Relaxed crystal structures

TaZn2Al (P4/mmm), relaxed in r2SCAN:
{"group": "P4/mmm", "cell": {"a": 3.889, "c": 3.941}, "sites": [["Ta", "1a", 0, 0, 0], ["Zn", "2e", 0, 0.5, 0.5], ["Al", "1c", 0.5, 0.5, 0]]}

Ta4BeAl (P4/mcc), relaxed in r2SCAN:
{"group": "P4/mcc", "cell": {"a": 6.155, "c": 5.037}, "sites": [["Ta", "8m", 0.1397, 0.3239, 0], ["Be", "2a", 0, 0, 0.25], ["Al", "2c", 0.5, 0.5, 0.25]]}

Ta4NiAl (P4/mcc), relaxed in r2SCAN:
{"group": "P4/mcc", "cell": {"a": 6.292, "c": 4.954}, "sites": [["Ta", "8m", 0.1445, 0.332, 0], ["Ni", "2a", 0, 0, 0.25], ["Al", "2c", 0.5, 0.5, 0.25]]}

TaZnAl (Cmcm), relaxed in r2SCAN:
{"group": "Cmcm", "cell": {"a": 4.955, "b": 8.709, "c": 8.299}, "sites": [["Ta", "8f", 0, 0.33, 0.0618], ["Zn", "8g", 0.2434, 0.5798, 0.25], ["Al", "4a", 0, 0, 0], ["Al", "4c", 0, 0.8209, 0.25]]}

AlTa4Te8 (F-43m), relaxed in r2SCAN:
{"group": "F-43m", "cell": {"a": 11.208}, "sites": [["Al", "4a", 0, 0, 0], ["Ta", "16e", 0.4012, 0.4012, 0.4012], ["Te", "16e", 0.1361, 0.1361, 0.1361], ["Te", "16e", 0.6371, 0.6371, 0.6371]]}
